Relaxed point defects in BaPb3Te4 (R-3m)

Each is one defect in a periodic cell, named by the atoms that it adds and removes. Nearby atoms may have rearranged, and its site needn't be the most stable one. Unless it was free, the lattice is the bulk crystal's, which may come from another functional.

One Pb vacancy (Ba8Pb23Te32), relaxed in r2SCAN+rVV10:
63
Lattice="2.3399 -12.1583 0 -9.3595 -16.2111 0 4.6797 -29.7203 -15.3365" pbc="T T T"
Ba 0.027 -45.977 -15.326
Ba 2.36 -41.903 -15.331
Ba 6.987 -41.84 -15.317
Ba 0.012 -37.833 -15.332
Te -2.392 -47.294 -13.176
Te 0.025 -43.267 -13.171
Te -4.671 -43.177 -13.216
Te -2.352 -39.166 -13.203
Te 2.338 -39.184 -13.196
Te 0.031 -35.12 -13.171
Te 4.673 -35.122 -13.181
Te 2.354 -31.125 -13.206
Pb -0.132 -32.411 -11.446
Pb 4.816 -32.399 -11.374
Pb -2.438 -44.54 -11.284
Pb -4.714 -40.484 -11.324
Pb -0.016 -40.486 -11.306
Pb -2.412 -36.535 -11.26
Pb 2.368 -36.549 -11.263
Pb 2.342 -28.325 -11.328
Te -2.412 -33.723 -9.552
Te -2.353 -41.866 -9.506
Te -4.659 -37.815 -9.483
Te -0.013 -37.84 -9.497
Te 0.001 -29.698 -9.495
Te 4.67 -29.743 -9.496
Te 2.371 -25.763 -9.55
Te 0.353 -22.149 -8.82
Pb 0.05 -27.001 -7.762
Pb -4.74 -35.146 -7.691
Pb -0.197 -35.088 -7.651
Pb -2.385 -31.043 -7.673
Pb 4.644 -26.987 -7.658
Pb -2.395 -39.157 -7.645
Pb -0.016 -18.927 -7.581
Te 0.359 -23.779 -6.541
Te -4.664 -32.426 -5.837
Te -7.004 -28.39 -5.85
Te -2.329 -28.358 -5.847
Te -4.748 -24.353 -5.789
Te -2.366 -20.253 -5.839
Te 2.356 -20.183 -5.804
Te -0.003 -16.24 -5.843
Pb -4.733 -29.699 -4.123
Pb 0.006 -21.54 -4.082
Pb -7.11 -25.679 -4.046
Pb 2.346 -17.634 -4.046
Pb -2.402 -17.544 -3.964
Pb 0.171 -13.518 -3.956
Pb -2.503 -25.727 -3.913
Pb -4.725 -21.597 -3.941
Te -2.309 -22.984 -2.166
Te -0.004 -18.932 -2.157
Te -2.35 -14.866 -2.159
Te -0.027 -10.823 -2.167
Te -4.652 -27.006 -2.141
Te -7.015 -22.992 -2.125
Te -4.681 -18.942 -2.116
Te 2.309 -14.785 -2.148
Ba -7.046 -20.273 -0.006
Ba -0.007 -16.226 -0.009
Ba -6.988 -12.138 -0.004
Ba -0.014 -8.107 -0.002
